Relaxed structures: amorphous Sb14Ge12Ga8Te66

A learned potential made each cell by melting and quenching, and DFT then relaxed it at 0 K.

A cell of the glass, with its volume free (8 Ga, 12 Ge, 14 Sb and 66 Te atoms), relaxed in r2SCAN+rVV10:
100
Lattice="15.209 0 0 0 15.209 0 0 0 15.209" pbc="T T T"
Sb 13.093 11.232 0.123
Ga 5.427 4.242 0.516
Te 3.82 9.99 0.611
Te 6.491 6.618 0.748
Te 3.66 0.197 0.751
Te 10.64 0.954 0.932
Te 2.12 6.219 0.921
Sb 12.49 8.47 1.086
Te 10.3 5.034 1.171
Te 9.654 8.944 1.236
Ga 12.102 3.155 1.29
Te 0.572 12.148 1.499
Te 0.221 1.543 1.608
Ge 4.28 7.601 1.703
Ge 8.511 2.48 1.763
Ga 7.905 12.996 2.098
Te 10.538 12.762 2.321
Te 6.921 0.145 2.367
Te 0.606 8.621 2.57
Te 4.732 3.243 2.83
Sb 4.491 12.689 3.292
Te 6.774 11.043 3.372
Ge 11.297 15.178 3.41
Te 12.987 3.241 3.845
Te 8.926 8.007 3.818
Te 8.246 5.331 4.028
Te 12.48 5.991 3.96
Ge 10.003 10.766 4.111
Sb 0.522 11.02 4.111
Te 1.47 4.826 4.15
Ge 5.622 5.262 4.206
Te 4.519 7.651 4.291
Te 12.567 9.776 4.316
Sb 15.156 7.063 4.802
Te 9.192 0.734 4.924
Te 3.314 10.771 4.965
Te 5.396 14.676 5.207
Te 13.164 13.414 5.913
Te 1.694 13.783 6.238
Sb 11.484 1.637 6.329
Sb 1.99 1.701 6.428
Te 9.743 12.25 6.42
Ge 12.131 5.858 6.638
Te 5.453 4.305 6.666
Te 10.201 4.101 6.928
Te 1.749 4.7 6.979
Sb 12.464 10.771 6.961
Te 0.105 9.935 7.439
Ge 4.08 14.093 7.394
Te 7.079 6.371 7.516
Te 10.855 7.919 7.458
Te 8.09 10.385 7.64
Ge 14.811 14.279 7.72
Te 14.817 1.7 7.911
Ge 14.343 5.415 7.87
Te 3.138 8.153 7.983
Te 7.526 14.427 8.538
Te 3.8 1.244 8.567
Ge 5.281 7.336 9.134
Te 14.443 7.837 9.127
Te 11.46 0.826 9.158
Te 4.387 12.178 9.165
Sb 10.842 4.094 9.967
Ga 1.715 7.32 10.011
Te 11.514 12.036 9.969
Ge 9.056 0.642 10.066
Te 14.786 13.123 10.074
Te 7.902 3.004 10.2
Te 9.927 6.849 10.239
Te 13.851 4.617 10.322
Te 1.934 4.662 10.313
Te 9.01 10.673 10.306
Te 4.688 5.193 10.689
Sb 6.702 13.117 10.872
Te 5.941 9.023 10.963
Sb 2.774 14.179 10.96
Sb 14.129 0.454 11.332
Ge 12.34 9.527 11.847
Te 5.176 0.235 11.94
Te 1.934 8.232 12.413
Ga 11.102 13.098 12.358
Te 8.951 14.718 12.416
Te 1.385 1.222 12.54
Ga 8.499 3.721 12.724
Te 11.1 3.203 12.844
Te 8.549 6.379 12.823
Sb 4.456 7.14 12.827
Te 14.539 10.649 13.013
Te 2.976 12.251 13.075
Te 10.54 10.786 13.561
Te 12.97 14.492 13.595
Te 12.853 7.264 13.699
Ga 10.844 5.623 13.929
Ga 4.684 13.911 14.121
Te 3.26 4.522 14.261
Te 7.062 2.483 14.543
Te 6.249 9.972 14.469
Te 7.024 12.637 14.693
Sb 1.119 14.738 14.941
Te 14.318 3.43 15.164

A cell of the glass, with its volume free (8 Ga, 12 Ge, 14 Sb and 66 Te atoms), relaxed in r2SCAN+rVV10:
100
Lattice="14.9808 0 0 0 14.9808 0 0 0 14.9808" pbc="T T T"
Te 1.974 9.93 0.436
Te 8.073 0.452 0.522
Ga 11.069 5.766 0.594
Te 12.758 9.622 0.552
Te 8.41 11.406 0.639
Te 13.575 5.068 0.88
Te 3.09 0.749 0.974
Te 9.667 3.622 1.108
Te 2.472 5.91 1.331
Te 14.38 13.47 1.254
Te 1.093 2.587 1.429
Ge 7.33 7.127 1.503
Te 6.272 4.662 1.801
Sb 0.514 8.122 2.027
Te 9.907 7.653 2.099
Te 12.032 1.756 2.189
Ge 1.752 13.852 2.345
Ga 9.871 14.962 2.416
Te 10.399 12.357 2.486
Te 5.506 8.804 2.598
Te 3.197 11.764 2.92
Te 13.678 10.298 3.163
Sb 4.065 6.221 3.694
Te 13.675 5.791 3.815
Te 5.391 1.514 3.871
Te 7.052 12.668 3.994
Ge 13.764 0.701 4.055
Te 8.191 5.071 4.432
Te 2.111 8.34 4.524
Ga 6.539 10.118 4.679
Te 1.24 14.861 4.693
Te 9.53 0.959 4.91
Ga 7.475 2.594 5.079
Sb 11.646 4.171 5.06
Sb 4.474 13.25 5.067
Te 12.297 13.693 5.062
Te 2.417 4.048 5.265
Sb 12.611 8.209 5.311
Te 8.61 8.868 5.649
Te 14.454 12.006 5.924
Te 13.824 2.552 5.988
Ge 4.33 2.459 6.056
Sb 8.908 13.185 6.34
Ge 0.176 8.046 6.381
Te 4.635 10.711 6.472
Te 4.997 7.154 6.723
Sb 7.579 5.971 7.033
Te 11.568 6.097 7.181
Te 12.248 10.693 7.187
Te 6.492 3.242 7.525
Te 6.64 14.381 7.55
Te 3.281 0.675 7.714
Te 8.532 10.61 7.822
Sb 12.195 0.707 7.873
Sb 2.91 5.233 7.905
Te 0.131 5.927 7.889
Te 1.153 9.986 7.853
Te 9.756 2.713 8.054
Ge 5.977 11.585 8.713
Te 14.56 14.036 8.718
Te 1.507 2.447 8.877
Te 10.382 13.627 9.171
Ge 13.984 10.791 9.346
Sb 8.282 0.436 9.742
Ge 3.592 7.518 9.74
Te 10.627 8.11 9.819
Te 12.994 2.387 10.145
Te 5.772 9.101 10.104
Ge 10.67 3.983 10.25
Te 3.452 12.525 10.377
Te 7.814 5.891 10.595
Te 13.244 8.458 10.632
Te 5.085 5.336 10.796
Sb 13.759 14.662 11.339
Ga 2.442 2.436 11.396
Te 9.233 10.026 11.369
Te 4.94 1.634 11.515
Ge 4.121 10.347 11.71
Te 7.351 13.234 11.71
Te 2.279 8.503 11.928
Te 9.108 2.561 12.028
Te 12.062 11.109 12.026
Ga 4.844 14.083 12.099
Te 14.858 11.797 12.241
Te 1.712 4.812 12.257
Te 1.163 0.468 12.731
Te 10.879 6.376 13.045
Ge 8.393 5.129 13.186
Te 13.191 3.355 13.44
Sb 3.985 5.96 13.544
Te 11.336 13.588 13.482
Te 7.062 7.733 13.938
Te 5.401 10.784 13.976
Ga 8.757 13.416 13.959
Sb 9.712 8.989 14.068
Sb 10.758 1.777 14.17
Te 5.503 3.617 14.28
Te 4.019 13.167 14.395
Ge 14.441 1.255 14.81
Ga 14.758 11.219 14.804

A cell of the glass, with its volume free (8 Ga, 12 Ge, 14 Sb and 66 Te atoms), relaxed in r2SCAN+rVV10:
100
Lattice="15.0407 0 0 0 15.0407 0 0 0 15.0407" pbc="T T T"
Ge 13.426 2.302 0.159
Te 0.815 3.288 0.253
Te 9.799 1.494 0.386
Te 11.343 5.871 0.58
Sb 12.211 9.67 0.641
Ga 1.37 12.118 0.594
Te 5.027 7.429 0.671
Sb 7.828 11.698 0.892
Ge 8.881 5.371 1.349
Te 10.453 12.618 1.633
Te 2.313 9.862 1.741
Te 13.92 11.799 1.708
Te 2.388 14.276 1.78
Te 6.007 2.804 1.909
Ge 11.613 2.929 1.898
Te 6.724 14.274 1.913
Sb 3.886 4.726 1.96
Te 7.85 7.409 2.567
Te 1.06 6.43 2.785
Te 12.197 7.625 2.776
Sb 9.425 15.034 2.788
Te 14.759 0.357 2.926
Te 4.9 10.957 3.311
Te 9.421 3.771 3.37
Te 13.936 4.858 3.42
Ga 0.355 10.4 3.417
Ga 3.282 12.953 3.81
Te 12.141 1.199 3.973
Te 2.819 2.632 4.002
Te 4.786 6.17 4.172
Te 9.408 10.65 4.272
Ge 6.461 12.95 4.256
Sb 9.349 6.617 4.928
Sb 0.225 2.966 5.116
Te 13.959 8.946 5.088
Ga 14.987 14.062 5.191
Te 4.699 14.732 5.239
Ga 1.09 7.215 5.305
Te 1.426 11.922 5.316
Te 8.737 12.981 5.608
Te 12.484 13.345 5.64
Te 6.927 2.835 6.069
Sb 3.928 4.319 6.159
Te 8.156 8.962 6.167
Te 11.923 4.317 6.314
Te 2.69 8.858 6.55
Te 1.118 5.055 6.9
Te 1.061 0.484 7.134
Te 7.904 5.229 7.135
Sb 11.724 7.095 7.164
Te 5.362 11.113 7.173
Te 4.87 7.314 7.429
Te 10.164 1.035 7.609
Ga 4.587 13.551 7.621
Ge 13.318 0.757 7.661
Te 13.402 11.708 7.72
Te 10.903 9.972 8.437
Ge 6.202 1.97 8.54
Te 6.827 14.5 8.619
Sb 10.891 3.488 8.838
Te 13.972 7.041 8.839
Te 2.262 13.436 8.826
Te 3.701 2.36 8.986
Te 9.669 7.439 9.29
Te 13.606 2.865 9.424
Sb 10.442 14.062 9.638
Te 13.371 13.899 9.718
Te 6.026 10.897 9.848
Ga 4.871 8.433 9.855
Te 2.331 8.904 10.217
Sb 13.049 9.337 10.251
Te 7.303 3.347 10.438
Ge 4.771 4.445 10.638
Ge 3.804 12.269 11.17
Te 1.061 1.512 11.358
Te 6.492 7.088 11.402
Te 1.123 5.841 11.467
Te 10.222 0.842 11.706
Ge 13.106 1.09 11.722
Te 11.337 7.615 11.713
Te 4.924 14.646 11.772
Sb 9.316 10.642 12.217
Ge 0.409 3.7 12.727
Ge 2.569 8.965 12.794
Te 11.867 11.673 12.81
Te 12.746 3.539 12.932
Te 1.301 12.935 13.128
Te 4.103 3.403 13.158
Te 0.161 10.012 13.167
Sb 2.847 0.501 13.384
Te 7.854 12.872 13.365
Te 4.581 10.597 13.463
Ga 6.275 8.426 13.619
Te 2.936 6.62 13.803
Te 8.078 4.868 13.954
Te 13.658 7.821 14.013
Ge 10.726 14.131 13.982
Sb 6.575 2.463 14.198
Te 13.463 14.85 14.387
Te 8.77 9.031 14.5

A cell of the glass, with its volume free (8 Ga, 12 Ge, 14 Sb and 66 Te atoms), relaxed in r2SCAN+rVV10:
100
Lattice="15.1351 0 0 0 15.1351 0 0 0 15.1351" pbc="T T T"
Te 2.105 6.162 0.238
Te 10.214 8.085 0.264
Te 0.72 3.248 0.558
Te 12.081 12.28 0.668
Te 6.773 6.394 0.956
Te 8.585 13.325 1.043
Te 7.746 2.324 1.196
Sb 5.543 9.28 1.246
Te 4.6 12.11 1.288
Ge 12.433 8.626 1.409
Sb 6.334 15.026 1.491
Sb 14.696 0.559 1.779
Te 12.135 1.866 1.816
Sb 4.939 4.103 1.861
Te 13.694 6.457 2.066
Te 1.547 12.314 2.285
Te 3.434 1.428 2.416
Sb 1.387 9.453 2.535
Te 8.109 9.662 2.619
Te 2.765 5.713 2.914
Te 13.985 13.093 3.151
Te 9.835 4.847 3.365
Te 12.007 9.867 3.633
Ge 7.598 6.315 3.721
Ge 8.243 2.489 3.854
Te 3.896 9.076 3.904
Sb 4.479 11.887 4.097
Te 6.303 15.038 4.333
Te 6.046 4.13 4.527
Sb 12.763 7.264 4.632
Te 0.209 2.66 4.732
Ge 2.583 1.576 4.844
Te 7.118 10.806 4.936
Te 10.569 13.643 4.967
Te 0.367 7.532 5.28
Ga 8.014 13.315 5.402
Te 11.808 1.95 5.738
Te 2.163 14.198 5.665
Sb 14.302 0.316 5.867
Ga 9.906 5.003 6.014
Te 8.617 7.335 6.148
Te 12.483 4.608 6.544
Te 3.91 6.859 6.919
Te 1.999 10.58 6.893
Te 13.796 11.802 6.953
Te 3.633 2.384 7.117
Ge 11.364 12.779 7.295
Te 8.51 3.217 7.431
Te 4.614 11.65 7.635
Te 5.982 0.489 7.683
Ge 3.82 14.18 7.792
Ge 0.305 7.164 7.857
Te 7.503 13.208 8.021
Ga 10.66 1.902 8.127
Ga 3.182 4.763 8.302
Sb 6.657 6.376 8.445
Te 10.211 10.706 8.366
Te 15.101 0.748 8.587
Te 12.939 7.358 8.551
Ga 12.711 9.978 8.647
Te 0.646 4.729 8.666
Sb 2.445 8.549 8.793
Sb 0.585 13.079 9.006
Te 10.675 14.6 9.176
Te 9.396 5.687 9.774
Te 6.331 8.82 9.843
Te 5.177 4.045 9.936
Te 12.109 3.173 10.02
Te 3.031 14.573 10.338
Sb 12.986 0.533 10.813
Te 14.153 9.943 10.793
Te 8.1 1.609 10.964
Sb 4.898 12.495 10.974
Ga 9.752 3.521 11.324
Te 14.197 12.676 11.351
Te 9.939 7.812 11.489
Te 0.261 2.628 11.796
Te 2.847 10.798 11.775
Te 2.498 6.571 11.856
Te 9.052 12.92 12.077
Ge 4.482 4.938 12.318
Sb 4.697 8.587 12.269
Te 11.161 11.435 13.146
Te 6.685 6.095 13.155
Te 5.66 14.239 13.194
Ge 8.69 0.346 13.278
Te 11.465 0.351 13.348
Te 13.768 6.346 13.251
Ga 11.168 6.604 13.456
Ga 1.958 1.947 13.708
Te 4.431 2.756 13.684
Ge 14.156 3.828 13.768
Te 7.063 9.886 13.84
Te 9.986 4.217 13.9
Ge 7.38 12.434 14.05
Te 2.271 14.555 14.094
Ge 12.062 2.636 14.451
Te 14.693 14.251 14.472
Te 2.439 8.966 15.061
Te 13.878 10.304 15.086

A cell of the glass, with its volume free (8 Ga, 12 Ge, 14 Sb and 66 Te atoms), relaxed in r2SCAN+rVV10:
100
Lattice="14.9912 0 0 0 14.9912 0 0 0 14.9912" pbc="T T T"
Te 13.549 1.461 0.325
Te 1.25 10.413 0.294
Te 4.481 8.138 0.388
Te 6.301 1.824 0.502
Te 9.278 10.18 0.475
Te 4.025 13.569 0.57
Ge 8.588 0.339 0.713
Sb 13.745 4.321 0.765
Te 10.913 4.401 0.785
Sb 1.254 0.623 0.937
Te 12.852 7.907 0.979
Te 13.414 12.209 0.985
Sb 6.34 11.919 1.083
Te 7.2 4.405 1.23
Te 10.745 13.449 1.339
Te 8.371 7.455 1.5
Ge 3.083 4.023 1.904
Te 1.861 6.333 2.199
Ga 12.045 0.51 2.357
Sb 2.266 11.963 2.394
Sb 10.878 6.734 2.645
Ga 13.104 9.962 2.567
Sb 4.792 0.626 3.011
Ge 5.348 4.424 3.069
Te 10.38 2.388 3.158
Te 7.074 13.806 3.341
Te 1.88 2.248 3.417
Te 4.456 10.396 3.376
Te 14.021 14.171 3.527
Te 13.507 4.554 3.662
Te 10.846 9.767 3.92
Te 0.286 9.907 4.019
Te 5.887 6.747 4.074
Sb 1.123 5.05 4.644
Te 5.882 2.578 4.896
Ga 5.27 12.434 4.858
Te 3.094 13.968 5.022
Te 9.534 0.944 5.561
Te 7.26 9.437 5.683
Te 13.783 2.309 5.795
Ga 13.103 13.352 5.804
Te 10.686 5.197 6.194
Te 14.583 6.987 6.292
Te 10.538 12.883 6.287
Te 4.338 6.441 6.404
Ge 11.452 10.348 6.421
Te 14.163 10.908 6.444
Te 6.794 12.021 6.938
Te 3.413 2.942 6.996
Ga 3.713 0.335 7.148
Ge 9.803 2.946 7.189
Te 3.026 10.381 7.254
Te 14.209 14.977 7.514
Te 6.295 0.026 7.641
Sb 13.266 4.737 7.646
Sb 5.395 8.768 7.637
Te 7.43 3.649 8.186
Te 10.876 8.591 8.337
Te 0.92 3.055 8.433
Te 8.671 6.317 8.478
Ge 0.685 8.363 8.531
Sb 11.543 14.385 8.86
Te 11.199 2.542 9.348
Te 12.738 11.751 9.262
Te 2.458 14.444 9.328
Te 2.65 6.643 9.389
Ga 3.119 11.811 9.476
Te 13.7 6.939 10.028
Ga 5.058 14.598 9.975
Te 8.868 14.04 10.189
Ge 8.297 2.166 10.443
Sb 4.253 3.902 10.611
Te 7.005 6.465 10.815
Te 5.345 12.159 10.815
Sb 10.96 5.341 10.973
Ge 11.451 9.546 10.99
Te 3.873 8.544 11.111
Te 1.517 3.132 11.21
Te 1.388 10.533 11.162
Te 8.947 10.662 11.362
Te 12.782 0.075 11.508
Te 5.64 1.573 11.628
Ga 14.963 5.346 11.666
Sb 14.265 12.577 11.654
Te 8.427 4.374 12.205
Ge 10.353 14.332 12.314
Te 12.928 3.865 12.507
Te 10.941 7.491 12.845
Te 4.78 4.967 13.219
Te 1.21 14.212 13.151
Ge 3.301 7.089 13.292
Sb 8.234 8.614 13.306
Te 12.719 10.907 13.395
Ge 2.784 11.934 13.456
Te 9.937 1.566 13.649
Te 0.787 6.838 13.647
Te 5.446 10.103 13.624
Ge 9.748 12.176 13.573
Te 7.375 13.605 13.923
Te 2.618 2.754 14.599

A cell of the glass, with its volume free (8 Ga, 12 Ge, 14 Sb and 66 Te atoms), relaxed in r2SCAN+rVV10:
100
Lattice="15.0301 0 0 0 15.0301 0 0 0 15.0301" pbc="T T T"
Te 14.711 7.155 0.08
Te 13.771 14.743 0.056
Te 9.604 0.729 0.226
Sb 1.515 4.449 0.245
Ga 4.424 7.941 0.232
Sb 8.879 7.237 0.509
Te 8.318 11.716 0.465
Te 2.267 1.686 0.719
Ga 4.826 1.895 0.882
Te 2.543 9.598 1.19
Te 13.461 2.381 1.255
Sb 12.415 9.306 1.295
Te 3.964 12.141 1.322
Te 9.162 4.34 1.355
Te 5.87 14.61 1.592
Te 6.312 7.755 2.053
Te 13.181 5.184 2.239
Te 4.955 3.919 2.544
Te 2.01 6.554 2.604
Te 11.801 11.888 2.594
Te 10.479 7.855 3
Sb 9.108 10.949 3.139
Ge 7.442 4.069 3.283
Te 14.812 13.994 3.371
Ge 10.781 5.19 3.577
Ge 13.806 1.511 3.739
Te 14.426 9.178 3.678
Te 8.479 13.521 4.032
Sb 4.436 9.845 4.162
Sb 14.634 6.332 4.489
Ge 3.836 12.871 4.477
Te 2.154 14.954 4.466
Sb 5.133 1.507 4.643
Te 7.921 1.87 4.575
Te 3.959 7.016 4.606
Te 11.516 1.471 4.938
Te 7.844 6.114 4.918
Te 0.394 3.103 5.108
Ge 11.136 13.795 5.228
Te 6.735 9.939 5.812
Te 2.441 11.002 5.84
Ga 13.444 10.32 5.851
Te 10.839 9.973 6.005
Ga 7.213 12.494 6.082
Te 13.931 12.955 6.224
Te 12.288 5.846 6.378
Te 4.237 3.445 6.522
Te 5.193 14.108 6.535
Sb 1.7 7.552 6.892
Te 8.487 4.616 7.123
Ga 14.062 4.07 7.223
Te 10.181 14.908 7.496
Ge 6.128 5.949 7.723
Te 1.911 0.391 7.766
Te 14.666 9.371 8.05
Te 1.215 5.207 8.318
Te 8.594 12.798 8.411
Te 8.23 7.538 8.474
Te 3.908 8.432 8.502
Sb 10.658 10.679 8.7
Te 12.764 12.585 8.835
Sb 1.706 12.783 8.837
Te 13.166 2.28 8.936
Ge 4.763 2.656 8.951
Te 12.577 7.517 9.011
Te 6.711 0.886 9.26
Te 4.424 12.182 9.789
Te 10.473 5.516 10.003
Te 2.604 1.766 10.132
Te 5.798 4.716 10.231
Te 7.234 9.585 10.157
Ge 12.428 3.969 10.785
Sb 3.683 6.727 10.798
Te 9.151 1.857 11.013
Ge 4.985 14.663 11.016
Te 0.891 13.858 11.343
Te 12.554 8.83 11.647
Sb 13.777 11.537 11.63
Te 14.406 5.395 11.687
Ge 5.96 7.985 11.744
Te 1.743 9.385 11.675
Te 11.507 13.418 11.87
Ge 9.923 7.36 11.991
Ga 3.64 11.15 12.167
Sb 13.369 0.6 12.356
Te 7.12 13.352 12.412
Te 11.363 2.657 12.834
Te 0.611 3.201 12.823
Te 7.459 6.213 13.006
Ga 8.08 0.73 13.113
Te 5.665 1.973 13.37
Te 5.528 9.803 13.57
Te 2.889 13.134 13.842
Te 3.846 5.652 14.049
Ga 5.31 14.399 14.048
Te 11.316 6.435 14.108
Ge 0.842 9.275 14.164
Te 9.965 9.782 14.319
Te 14.31 11.333 14.579
Sb 11.038 13.35 14.925
